Relaxed structures: Pnma PtSi(011) on P-3m1 NiTe2(0001)

2 cells of PtSi(011) on 6 of NiTe2(0001), with [01-1] along [1-100]; the film is strained by +2.9% and −4.0% in the plane and +0.5% along its normal. The learned potential PET-MAD placed the film on the substrate, for up to three pairs of terminations. DFT then relaxed up to 6 Å on each side of the interface, with the rest of the substrate held and the rest of the film rigid, and the same atoms of each slab alone.

The interface (18 Ni, 32 Pt, 32 Si and 36 Te atoms), relaxed in r2SCAN+rVV10:
118
Lattice="0 6.6667 0 -11.5471 0 0 0 0 40.32" pbc="T T F"
Te -9.623 1.106 6.898
Te -5.774 1.106 6.898
Te -1.925 1.106 6.898
Te -7.698 4.439 6.898
Te -3.849 4.439 6.898
Te 0 4.439 6.898
Ni -9.622 3.326 8.225
Ni -5.773 3.326 8.225
Ni -1.924 3.326 8.225
Ni -7.697 6.659 8.225
Ni -3.848 6.659 8.225
Ni 0.001 6.659 8.225
Te -7.699 2.217 9.503
Te -3.85 2.217 9.503
Te -0.001 2.217 9.503
Te -9.624 5.55 9.503
Te -5.775 5.55 9.503
Te -1.926 5.55 9.503
Te -9.623 1.111 12.237
Te -5.774 1.111 12.237
Te -1.925 1.111 12.237
Te -7.698 4.444 12.237
Te -3.849 4.444 12.237
Te 0 4.444 12.237
Ni -7.698 0 13.54
Ni -3.849 0 13.54
Ni 0 0 13.54
Ni -9.623 3.333 13.54
Ni -5.774 3.333 13.54
Ni -1.925 3.333 13.54
Te -7.698 2.222 14.842
Te -3.849 2.222 14.842
Te 0 2.222 14.842
Te -9.623 5.556 14.842
Te -5.774 5.556 14.842
Te -1.925 5.556 14.842
Te -9.557 1.135 17.46
Te -5.809 1.112 17.54
Te -1.912 1.102 17.518
Te -7.669 4.447 17.539
Te -0.02 4.438 17.518
Te -3.92 4.469 17.462
Ni -11.508 0.008 18.77
Ni -9.589 3.303 18.838
Ni -1.969 3.34 18.772
Ni -3.89 6.636 18.84
Ni -7.676 0.031 18.861
Ni -5.803 3.364 18.86
Te -3.891 2.19 20.024
Te -9.588 5.524 20.023
Te -11.45 2.119 20.177
Te -2.029 5.451 20.181
Te -7.694 2.283 20.273
Te -5.787 5.615 20.273
Si -10.199 1.634 22.461
Si -4.209 1.69 22.5
Si -9.28 5.023 22.5
Si -3.288 4.967 22.461
Pt -8.228 2.962 23.122
Pt -5.26 6.295 23.12
Pt -2.366 2.987 23.448
Pt -11.124 6.321 23.447
Pt -8.283 0.224 23.645
Pt -2.469 0.258 23.626
Pt -11.021 3.592 23.625
Pt -5.206 3.558 23.645
Si -6.368 1.562 24.22
Si -7.12 4.896 24.221
Si -0.567 1.612 24.402
Si -1.375 4.945 24.404
Si -9.215 3.28 25.364
Si -4.276 6.614 25.363
Si -3.504 3.321 25.5
Si -9.986 6.655 25.498
Pt -8.157 1.334 26.32
Pt -2.462 1.336 26.329
Pt -11.028 4.671 26.33
Pt -5.333 4.668 26.321
Pt -5.35 1.851 26.537
Pt -8.141 5.184 26.537
Pt -11.084 1.875 26.642
Pt -2.406 5.207 26.642
Si -7.148 3.22 27.506
Si -1.372 3.223 27.505
Si -6.343 6.554 27.506
Si -0.571 6.557 27.505
Si -9.187 1.558 28.492
Si -3.413 1.558 28.492
Si -10.078 4.892 28.494
Si -4.304 4.892 28.494
Pt -11.031 2.893 29.381
Pt -5.258 2.893 29.381
Pt -8.233 6.226 29.379
Pt -2.459 6.226 29.379
Pt -11.083 0.106 29.715
Pt -5.31 0.106 29.715
Pt -8.18 3.439 29.713
Pt -2.407 3.439 29.713
Si -7.143 1.452 30.574
Si -1.37 1.452 30.574
Si -6.348 4.785 30.572
Si -0.574 4.785 30.572
Si -10.031 3.179 31.661
Si -4.258 3.179 31.661
Si -9.242 6.511 31.655
Si -3.469 6.511 31.655
Pt -11.135 1.195 32.384
Pt -5.361 1.195 32.384
Pt -8.138 4.528 32.384
Pt -2.365 4.528 32.384
Pt -8.201 1.791 32.69
Pt -2.427 1.791 32.69
Pt -11.075 5.123 32.689
Pt -5.302 5.123 32.689
Si -6.301 3.117 33.485
Si -0.527 3.117 33.485
Si -7.195 6.453 33.475
Si -1.421 6.453 33.475

The strained slab of Pnma PtSi(011) alone (32 Pt and 32 Si atoms), relaxed in r2SCAN+rVV10:
64
Lattice="0 6.6667 0 -11.5471 0 0 0 0 24" pbc="T T F"
Si -10.059 1.635 6.418
Si -4.283 1.635 6.425
Si -9.214 4.968 6.424
Si -3.438 4.969 6.42
Pt -8.217 2.974 7.375
Pt -2.441 2.975 7.377
Pt -11.055 6.309 7.378
Pt -5.279 6.308 7.377
Pt -8.251 0.243 7.603
Pt -2.475 0.243 7.603
Pt -11.021 3.577 7.603
Pt -5.246 3.576 7.604
Si -6.359 1.599 8.306
Si -0.583 1.6 8.31
Si -7.138 4.933 8.306
Si -1.366 4.933 8.31
Si -9.987 0.005 9.444
Si -4.215 0.004 9.444
Si -9.282 3.337 9.443
Si -3.509 3.338 9.444
Pt -8.196 1.377 10.329
Pt -2.424 1.378 10.33
Pt -11.071 4.712 10.332
Pt -5.299 4.711 10.332
Pt -11.111 1.908 10.6
Pt -5.34 1.908 10.598
Pt -8.156 5.24 10.595
Pt -2.384 5.241 10.598
Si -7.149 3.264 11.503
Si -1.374 3.265 11.503
Si -6.348 6.598 11.503
Si -0.575 6.598 11.504
Si -9.189 1.607 12.489
Si -3.415 1.607 12.489
Si -10.08 4.941 12.492
Si -4.307 4.941 12.492
Pt -11.033 2.941 13.379
Pt -5.26 2.941 13.379
Pt -8.235 6.274 13.377
Pt -2.462 6.274 13.377
Pt -11.086 0.155 13.713
Pt -5.312 0.155 13.713
Pt -8.183 3.487 13.711
Pt -2.409 3.487 13.711
Si -7.146 1.5 14.572
Si -1.372 1.5 14.572
Si -6.35 4.833 14.57
Si -0.577 4.833 14.57
Si -10.034 3.228 15.658
Si -4.26 3.228 15.658
Si -9.244 6.559 15.653
Si -3.471 6.559 15.653
Pt -11.137 1.244 16.382
Pt -5.363 1.244 16.382
Pt -8.14 4.577 16.382
Pt -2.367 4.577 16.382
Pt -8.203 1.839 16.688
Pt -2.429 1.839 16.688
Pt -11.078 5.172 16.687
Pt -5.304 5.172 16.687
Si -6.303 3.166 17.483
Si -0.53 3.166 17.483
Si -7.197 6.502 17.473
Si -1.424 6.502 17.473
